Relaxed structures from a DFT study of a Si dangling bond (backed by three Si, a centre of the Pb family) near the interface of Si4O5N2 on Si(001)

They can include metastable forms and reference structures, such as a clean host or a free molecule. Learned potentials proposed many of the starting structures, and made any amorphous part.

A reaction's end (FH6N22O54Si154, net moment 1 μB), relaxed in HSE06:
237
Lattice="11.5491 0 0 0 11.5491 0 -0.5436 -0.5228 28.8671" pbc="T T T"
O 10.913 7.284 0.167
O 3.299 11.32 0.342
O 0.389 11.352 0.324
Si 10.297 11.42 0.518
Si 9.298 3.834 0.574
O 5.147 6.033 0.611
Si 4.94 11.251 0.629
Si 2.195 3.564 0.655
Si 4.571 7.542 0.675
Si 5.18 3.291 0.826
Si 9.471 7.447 1.002
Si 2.272 7.586 1.037
Si 1.842 11.352 1.134
Si 9.564 1.789 1.827
O 5.55 8.076 1.862
Si 5.463 5.238 2.047
Si 1.796 5.523 2.038
Si 9.554 9.577 1.97
Si 5.479 1.462 2.133
Si 1.84 1.831 2.236
Si 9.377 5.515 2.229
Si 5.531 9.668 2.297
Si 1.815 9.424 2.393
Si 7.58 1.721 3.264
Si 11.357 1.861 3.418
Si 7.389 5.601 3.421
Si 11.4 5.558 3.433
Si 7.616 9.652 3.395
Si 3.646 5.563 3.518
Si 11.335 9.455 3.526
Si 3.697 1.725 3.634
Si 3.687 9.569 3.749
Si 7.495 3.647 4.736
Si 7.497 7.608 4.707
Si 7.581 -0.064 4.82
Si 11.353 7.496 4.819
Si 11.362 11.451 4.787
Si 3.699 3.685 4.919
Si 11.377 3.704 4.864
Si 3.697 7.515 4.882
Si 3.64 11.452 5.058
Si 9.403 7.531 6.14
Si 9.475 -0.102 6.193
Si 1.746 3.683 6.238
Si 5.643 3.671 6.217
Si 9.412 3.699 6.163
Si 1.733 7.534 6.191
Si 5.642 7.556 6.188
Si 5.658 11.429 6.223
Si 1.665 -0.112 6.257
Si 9.417 5.626 7.54
Si 1.708 9.477 7.535
Si 9.441 9.482 7.506
Si 1.722 1.783 7.614
Si 5.625 1.769 7.595
Si 9.453 1.795 7.572
Si 1.745 5.627 7.579
Si 5.649 5.624 7.552
Si 5.618 9.485 7.551
Si 3.679 1.756 8.921
Si 7.536 1.764 8.943
Si 3.699 5.633 8.914
Si 7.533 5.623 8.948
Si 11.353 5.63 8.923
Si 3.649 9.5 8.867
Si 7.538 9.496 8.908
Si 11.354 9.49 8.898
Si 11.363 1.783 8.959
Si 3.66 7.599 10.246
Si -0.175 -0.159 10.308
Si 3.661 -0.165 10.281
Si 7.523 -0.151 10.318
Si -0.174 3.698 10.295
Si 3.687 3.68 10.26
Si 7.524 3.679 10.285
Si -0.176 7.589 10.26
Si 7.53 7.581 10.265
Si 9.443 3.64 11.626
Si 1.773 3.669 11.633
Si 5.596 3.685 11.634
Si 1.744 7.568 11.64
Si 9.459 7.6 11.609
Si 5.586 7.66 11.593
Si 1.764 -0.167 11.681
Si 5.565 -0.153 11.661
Si 9.456 -0.15 11.677
Si 9.482 5.618 12.837
Si 5.538 5.701 12.839
Si 5.561 1.76 13.028
Si 1.754 5.604 12.952
Si 9.435 9.486 13.044
Si 1.757 1.761 13.05
Si 9.456 1.755 13.068
Si 1.797 9.466 13.07
Si 5.622 9.52 13.092
Si 7.515 5.773 14.033
Si -0.211 5.46 14.243
Si 3.691 5.701 14.292
Si -0.153 1.726 14.449
Si 7.486 1.721 14.384
Si 3.663 1.839 14.449
Si -0.176 9.425 14.365
Si 3.719 9.454 14.502
Si 7.559 9.61 14.499
Si 7.334 3.861 15.282
Si -0.134 7.389 15.523
Si 7.531 7.537 15.585
Si 3.593 3.859 15.742
Si -0.185 -0.242 15.792
Si 3.762 -0.111 15.808
Si -0.261 3.64 15.827
Si 3.743 7.485 15.87
Si 7.633 -0.036 16.038
Si 9.072 3.868 16.746
Si 5.623 4.432 16.788
Si 9.485 7.08 16.779
Si 1.682 6.917 16.913
Si 5.789 6.785 16.951
Si 1.756 11.194 17.014
Si 1.673 4.438 17.068
Si 5.621 -0.082 17.332
H 2.871 1.415 17.353
N 9.299 5.429 17.421
Si 9.684 -0.05 17.467
F 3.371 2.086 17.829
O 8.322 2.758 17.767
O 1.385 7.829 18.249
O 5.359 10.069 18.206
O 6.023 3.884 18.315
N 9.761 7.635 18.414
O 9.473 10.225 18.445
O 10.235 1.105 18.52
N 5.761 1.256 18.468
O 6.298 6.964 18.504
Si 6.932 2.565 18.604
O 1.825 3.869 18.6
Si 9.698 6.013 18.959
Si 1.857 -0.077 19.363
Si 9.385 8.939 19.421
O 11.119 5.455 19.488
N 3.57 -0.113 19.598
O 3.425 8.654 19.588
Si 4.432 9.93 19.558
Si 1.82 8.358 19.707
Si 4.537 1.33 19.753
N 1.057 1.483 19.877
Si 7.14 7.071 19.889
Si 10.879 1.313 20.013
Si 1.909 3.065 20.014
N 7.799 8.675 20.015
O 7.43 2.339 20.117
N 8.482 5.936 20.135
N 1.204 9.977 20.083
N 3.475 2.537 20.547
O 1.364 7.089 20.695
O 7.556 -0.297 20.832
Si 0.442 5.696 20.839
O 10.374 9.033 20.754
O 5.416 9.711 20.818
O 10.635 -0.01 20.893
O 10.166 2.477 20.895
H 6.137 6.853 20.934
O 1.304 4.279 21.019
Si 7.017 9.749 21.079
Si 7.041 1.198 21.227
Si -0.095 10.187 21.189
N 5.36 1.185 21.316
Si 9.014 5.65 21.74
Si 3.876 1.631 22.047
N 10.744 5.89 22.044
H 2.894 0.542 22.065
O 8.653 4.15 22.213
Si 9.26 2.66 22.255
O 7.99 1.661 22.452
O 8.079 6.679 22.57
O 7.314 9.26 22.606
O 0.524 10.372 22.684
Si 7.217 7.811 23.323
O 5.629 7.434 23.375
O 3.953 2.045 23.627
O 10.169 2.426 23.562
H 1.25 4.745 23.732
Si 10.95 6.171 23.732
O 10.792 7.751 24.098
Si 1.006 10.893 24.169
N 0.847 5.464 24.317
O 2.509 -0.052 24.357
H 7.079 4.373 24.357
O 3.225 8.087 24.35
O 9.635 5.543 24.461
O 0.05 0.55 24.642
Si 4.705 7.515 24.7
Si 3.585 1.048 24.898
Si 10.481 1.663 24.947
N 7.818 7.752 24.927
N 0.881 9.487 25.134
N 7.109 4.956 25.18
Si 8.377 6.096 25.321
O 4.907 0.268 25.417
O 4.608 6.032 25.385
Si 10.908 8.76 25.366
O 9.785 9.91 25.469
O 9.208 0.916 25.613
Si 2.193 8.497 25.553
N 5.37 8.623 25.836
O 10.992 2.781 25.984
Si 1.341 5.547 25.967
Si 7.05 8.836 26.044
N 7.265 10.557 26.039
O 3.045 1.966 26.116
Si 5.738 5.151 26.178
O 1.804 7.072 26.221
Si 8.894 11.018 26.264
O 2.471 4.471 26.393
Si 5.916 -0.08 26.655
O 10.896 7.917 26.739
O 2.952 9.367 26.669
N 5.097 3.683 26.803
N 8.872 6.172 26.943
Si 3.403 3.294 27.009
N -0.003 5.252 27.009
Si 4.447 9.101 27.187
O 6.462 1.301 27.304
Si -0.407 3.615 27.351
O 6.301 6.034 27.429
Si 10.46 6.513 27.43
O 7.448 8.385 27.558
Si 6.067 2.754 27.935
Si 7.631 6.803 27.948
N 5.086 10.543 27.887
O 9.216 11.021 27.858
O 0.706 2.841 28.216
O 4.373 7.902 28.25
O 9.874 3.592 28.317
O 7.421 3.424 28.502
H 1.212 7.294 28.547
N 3.182 2.993 28.724

A reaction's end (FH6N22O54Si154, net moment 1 μB), relaxed in HSE06:
237
Lattice="11.5491 0 0 0 11.5491 0 -0.5436 -0.5228 28.8671" pbc="T T T"
O 10.913 7.28 0.165
O 3.299 11.32 0.345
O 0.39 11.353 0.328
Si 10.299 11.418 0.524
Si 9.299 3.832 0.575
O 5.151 6.033 0.617
Si 4.94 11.25 0.635
Si 2.196 3.565 0.663
Si 4.573 7.541 0.681
Si 5.181 3.293 0.832
Si 9.473 7.445 1.003
Si 2.273 7.586 1.042
Si 1.843 11.353 1.139
Si 9.564 1.789 1.831
O 5.55 8.077 1.867
Si 1.798 5.524 2.045
Si 9.555 9.575 1.974
Si 5.479 1.463 2.138
Si 5.465 5.239 2.055
Si 1.842 1.833 2.242
Si 9.379 5.514 2.231
Si 5.531 9.668 2.304
Si 1.816 9.425 2.397
Si 7.58 1.723 3.269
Si 11.357 1.864 3.422
Si 7.391 5.603 3.427
Si 11.401 5.559 3.438
Si 7.617 9.653 3.401
Si 3.648 5.565 3.525
Si 11.336 9.456 3.53
Si 3.698 1.728 3.641
Si 3.687 9.572 3.756
Si 7.495 3.649 4.743
Si 7.497 7.611 4.714
Si 7.582 -0.062 4.825
Si 11.353 7.498 4.824
Si 11.362 11.454 4.791
Si 3.7 3.688 4.927
Si 11.378 3.706 4.87
Si 3.697 7.519 4.889
Si 3.639 11.455 5.064
Si 9.405 7.535 6.146
Si 9.477 -0.099 6.199
Si 1.745 3.687 6.245
Si 5.644 3.675 6.225
Si 9.413 3.702 6.169
Si 1.732 7.537 6.197
Si 5.641 7.561 6.196
Si 5.658 11.434 6.228
Si 1.663 -0.107 6.262
Si 9.418 5.63 7.547
Si 1.704 9.482 7.54
Si 9.444 9.486 7.513
Si 1.721 1.787 7.622
Si 5.626 1.772 7.604
Si 9.455 1.799 7.578
Si 1.743 5.631 7.586
Si 5.648 5.629 7.56
Si 5.617 9.492 7.558
Si 3.677 1.762 8.928
Si 3.696 5.638 8.921
Si 11.352 5.635 8.932
Si 3.644 9.51 8.871
Si 7.54 9.503 8.912
Si 11.355 9.494 8.91
Si 7.538 1.768 8.95
Si 11.363 1.788 8.968
Si 7.534 5.631 8.955
Si 3.658 7.609 10.246
Si -0.177 -0.152 10.32
Si 3.653 -0.158 10.291
Si 7.528 -0.148 10.326
Si -0.175 3.703 10.306
Si 3.68 3.685 10.27
Si 7.523 3.686 10.287
Si -0.175 7.593 10.273
Si 7.535 7.591 10.27
Si 1.769 3.67 11.65
Si 5.595 3.689 11.635
Si 9.439 3.651 11.631
Si 1.748 7.569 11.649
Si 9.459 7.615 11.624
Si 5.585 7.673 11.588
Si 1.758 -0.153 11.699
Si 5.566 -0.15 11.659
Si 9.457 -0.139 11.694
Si 9.484 5.627 12.843
Si 5.536 5.714 12.828
Si 5.552 1.76 13.024
Si 1.76 5.605 12.968
Si 1.735 1.772 13.082
Si 9.448 1.774 13.078
Si 1.802 9.469 13.074
Si 5.63 9.526 13.093
Si 9.446 9.499 13.07
Si 7.51 5.797 14.023
Si -0.213 5.459 14.251
Si 3.708 5.693 14.297
Si 7.472 1.728 14.383
Si -0.156 9.418 14.389
Si -0.19 1.727 14.483
Si 3.665 1.822 14.454
Si 3.729 9.452 14.494
Si 7.558 9.629 14.514
Si 7.256 3.879 15.242
Si -0.112 7.372 15.529
Si 7.541 7.548 15.586
Si 3.622 3.84 15.734
Si -0.203 -0.253 15.809
Si 3.747 -0.133 15.797
Si -0.248 3.598 15.928
Si 3.756 7.49 15.855
Si 7.612 -0.011 16.057
Si 8.987 3.885 16.696
Si 5.608 4.466 16.792
Si 9.499 7.075 16.772
Si 5.792 6.809 16.944
Si 1.716 6.918 16.918
Si 1.752 0.11 17.012
F 1.825 1.748 17.042
Si 1.765 4.451 17.074
Si 5.571 -0.046 17.313
H 10.988 3.037 17.355
N 9.307 5.412 17.403
Si 9.661 -0.059 17.479
O 8.273 2.76 17.727
O 1.397 7.881 18.219
O 5.359 10.114 18.219
O 6.03 3.948 18.326
N 5.631 1.347 18.414
N 9.759 7.615 18.416
O 9.454 10.2 18.438
O 6.294 6.979 18.5
O 10.196 1.078 18.559
Si 6.886 2.593 18.581
O 2.012 3.84 18.587
Si 9.692 5.991 18.95
Si 1.842 -0.065 19.367
Si 9.382 8.923 19.421
O 11.119 5.438 19.473
N 3.557 -0.1 19.611
O 3.423 8.67 19.584
Si 4.429 9.945 19.563
Si 1.817 8.373 19.693
Si 4.531 1.328 19.784
N 1.047 1.501 19.899
Si 7.136 7.059 19.887
Si 10.871 1.316 20.032
Si 1.923 3.066 20.012
N 7.799 8.659 20.026
O 7.409 2.3 20.074
N 8.477 5.917 20.126
N 1.196 9.984 20.07
N 3.474 2.525 20.565
O 1.356 7.094 20.666
O 7.556 -0.307 20.821
Si 0.438 5.699 20.822
O 10.375 9.032 20.751
O 5.414 9.713 20.82
O 10.64 -0.004 20.924
O 10.154 2.485 20.903
H 6.132 6.83 20.928
O 1.306 4.288 20.993
Si 7.016 9.74 21.079
Si 7.045 1.187 21.217
Si -0.094 10.185 21.189
N 5.365 1.173 21.326
Si 9.011 5.649 21.734
N 10.744 5.889 22.034
H 2.905 0.517 22.081
Si 3.877 1.613 22.064
O 8.643 4.154 22.22
Si 9.255 2.666 22.263
O 7.984 1.665 22.438
O 8.08 6.687 22.559
O 7.309 9.262 22.61
O 0.541 10.353 22.682
Si 7.217 7.811 23.323
O 5.63 7.431 23.376
O 3.955 2.038 23.638
O 10.157 2.428 23.573
H 1.249 4.742 23.729
Si 10.951 6.172 23.724
O 10.794 7.752 24.091
Si 1.007 10.885 24.168
N 0.846 5.462 24.312
O 2.508 -0.056 24.366
H 7.077 4.373 24.353
O 3.225 8.085 24.352
O 9.634 5.545 24.453
O 0.045 0.543 24.626
Si 4.706 7.512 24.702
Si 3.584 1.041 24.911
N 7.819 7.749 24.925
Si 10.481 1.657 24.95
N 0.881 9.483 25.138
N 7.109 4.953 25.177
Si 8.378 6.093 25.32
O 4.907 0.262 25.424
O 4.609 6.029 25.384
Si 10.908 8.755 25.364
O 9.785 9.905 25.471
O 9.21 0.911 25.619
Si 2.194 8.492 25.556
N 5.371 8.619 25.838
O 11.003 2.769 25.988
Si 1.339 5.542 25.965
Si 7.051 8.832 26.045
N 7.266 10.553 26.043
O 3.045 1.96 26.127
Si 5.738 5.147 26.178
O 1.804 7.066 26.22
Si 8.895 11.012 26.27
O 2.47 4.466 26.389
Si 5.918 -0.084 26.662
O 10.896 7.908 26.734
O 2.953 9.361 26.673
N 5.097 3.68 26.805
N 8.872 6.166 26.941
Si 3.403 3.293 27.014
N -0.004 5.246 27.007
Si 4.448 9.097 27.191
O 6.462 1.298 27.309
Si -0.405 3.608 27.354
O 6.302 6.03 27.428
Si 10.461 6.506 27.429
O 7.452 8.38 27.557
Si 6.067 2.752 27.939
Si 7.632 6.798 27.948
N 5.088 10.539 27.892
O 9.217 11.015 27.862
O 0.708 2.841 28.224
O 9.873 3.586 28.315
O 4.376 7.898 28.253
O 7.422 3.423 28.505
H 1.213 7.292 28.551
N 3.183 2.997 28.729
